Relaxed point defects in ScZr3C3 (P2/m)

Each is one defect in a periodic cell, named by the atoms that it adds and removes. Nearby atoms may have rearranged, and its site needn't be the most stable one. Unless it was free, the lattice is the bulk crystal's, which may come from another functional.

O in place of one C atom (C35OSc12Zr36), relaxed in r2SCAN+rVV10:
84
Lattice="-11.515 0 0.0219 7.6982 0 -10.8798 -5.7575 -10.0015 0.0109" pbc="T T T"
Sc -4.743 -8.432 -9.451
Sc 1.014 -8.422 -9.457
Sc 1.014 -1.569 -9.462
Zr -7.626 -6.608 -9.428
Zr -1.871 -6.62 -9.436
Zr -4.862 -5 -9.391
Zr 0.896 -5.002 -9.402
Zr -1.868 -3.394 -9.439
Zr 3.887 -3.381 -9.447
Sc -4.744 -1.58 -9.446
Sc -1.949 0 -9.381
Sc 3.765 0 -9.419
C -8.625 -8.319 -8.173
C -2.858 -8.306 -8.15
C -5.76 -6.661 -8.159
C 0.002 -6.672 -8.178
C -2.85 -5.003 -8.17
C 2.908 -4.999 -8.181
C -5.755 -3.33 -8.167
C -0.002 -3.34 -8.17
C -2.868 -1.683 -8.184
C 2.9 -1.696 -8.161
C 5.796 0 -8.195
C -0.001 0 -8.14
Zr -6.66 -8.264 -6.823
Zr -0.904 -8.27 -6.84
Zr -9.542 -6.752 -6.824
Zr -3.785 -6.754 -6.831
Zr -6.782 -4.998 -6.773
Zr -1.025 -5.004 -6.784
Zr -3.784 -3.249 -6.835
Zr 1.973 -3.248 -6.842
Zr -6.661 -1.731 -6.829
Zr -0.903 -1.738 -6.834
Zr -3.91 0 -6.816
Zr 1.841 0 -6.812
C -10.545 -8.343 -5.416
C -4.787 -8.343 -5.42
C -7.666 -6.67 -5.418
C -1.908 -6.669 -5.429
C -7.666 -3.333 -5.418
C -1.908 -3.332 -5.429
C -4.788 -1.658 -5.427
C 0.971 -1.658 -5.431
Zr -8.549 -4.998 -4.063
Zr -2.792 -5.004 -4.074
Zr -8.672 -8.264 -4.013
Zr -2.913 -8.27 -4.018
Zr -11.547 -6.754 -4.005
Zr -5.79 -6.752 -4.012
Zr -5.79 -3.248 -4.016
Zr -0.032 -3.249 -4.023
Zr -8.671 -1.731 -4.007
Zr -2.914 -1.738 -4.024
Zr -5.658 0 -4.045
Zr 0.094 0 -4.042
C -12.474 -8.306 -2.686
C -6.707 -8.319 -2.663
C -9.572 -6.661 -2.677
C -3.819 -6.672 -2.68
C -12.482 -5.003 -2.666
C -6.725 -4.999 -2.677
C -9.577 -3.33 -2.669
C -3.814 -3.34 -2.688
C -6.717 -1.696 -2.697
C -0.949 -1.683 -2.674
C -9.613 0 -2.663
C -3.815 0 -2.717
Zr -4.712 -5.002 -1.456
Sc -1.868 0 -1.477
Sc -10.588 -8.432 -1.385
Sc -4.831 -8.422 -1.401
Zr -13.461 -6.62 -1.4
Zr -7.706 -6.608 -1.408
Zr -10.47 -5 -1.445
Zr -7.704 -3.381 -1.411
Zr -1.949 -3.394 -1.419
Sc -10.588 -1.58 -1.39
Sc -4.831 -1.569 -1.396
Sc -7.582 0 -1.439
C -8.636 -5.001 0.016
C -2.879 -5.001 0.005
C -5.757 0 0.011
O 0 0 0
